Relaxed point defects in BaZrO3 (Pm-3m)

Each is one defect in a periodic cell, named by the atoms that it adds and removes. Nearby atoms may have rearranged, and its site needn't be the most stable one. Unless it was free, the lattice is the bulk crystal's, which may come from another functional.

One interstitial Ba atom (Ba13O36Zr12, charge +1, atomic moments summing to 0.7 μB), loosely relaxed in r2SCAN:
61
Lattice="4.2051 8.4102 4.2051 4.2051 4.2051 -8.4102 -4.2051 8.4102 -4.2051" pbc="T T T"
O 0.029 10.658 -10.662
Ba 0.05 12.629 -8.476
Ba 0.026 8.389 -8.406
O 2.075 10.439 -8.412
O -2.072 10.514 -8.414
O 2.037 14.802 -8.403
O 4.248 6.156 -6.481
O -1.886 8.415 -6.471
Zr 2.132 10.514 -6.358
O 4.215 10.474 -6.403
Zr -2.019 10.579 -6.372
O 0.059 10.557 -6.356
O 4.207 14.766 -6.398
O 0.037 6.318 -6.303
Zr 2.108 6.349 -6.272
O 2.16 8.414 -6.252
O 2.156 12.62 -6.339
O 0.035 14.731 -6.305
Zr 2.115 14.734 -6.331
O 2.154 16.817 -6.228
Ba 0.043 4.228 -4.213
O -1.869 6.152 -4.209
O 2.172 6.376 -4.2
Ba -2.809 8.43 -4.175
Ba 0.367 8.441 -4.184
Ba 4.247 8.432 -4.181
O 6.114 10.349 -4.203
O 2.134 10.513 -4.208
O -1.83 10.676 -4.215
Ba 0.032 12.597 -4.237
Ba 3.904 12.582 -4.24
Ba 7.078 12.601 -4.241
O 2.116 14.652 -4.219
O 6.135 14.874 -4.209
O 2.144 4.21 -2.192
O 2.135 12.614 -2.166
O -2.076 4.207 -2.107
Zr 2.16 6.294 -2.087
O 2.1 8.409 -2.074
Zr 2.142 10.513 -2.059
O 4.216 10.451 -2.071
O -2.079 12.615 -2.108
Zr 2.169 14.678 -2.147
O 0.043 1.973 -1.953
Zr -2.003 6.247 -2.042
O 0.069 6.243 -2.031
Zr 6.294 10.448 -2.047
Zr -2.005 10.577 -2.031
O 0.06 10.575 -2.003
O -1.853 8.414 -1.918
O 6.148 12.612 -1.947
O 0.029 14.854 -1.948
Ba 0.031 4.126 -0.01
O 2.228 6.221 -0.016
Ba 0.031 8.41 -0.001
O 2.212 10.59 -0.005
Ba 0.037 12.698 0.004
Ba 4.228 8.399 0.058
O 1.937 8.408 1.902
Zr 2.076 6.246 2.025
Zr 2.074 10.575 2.036
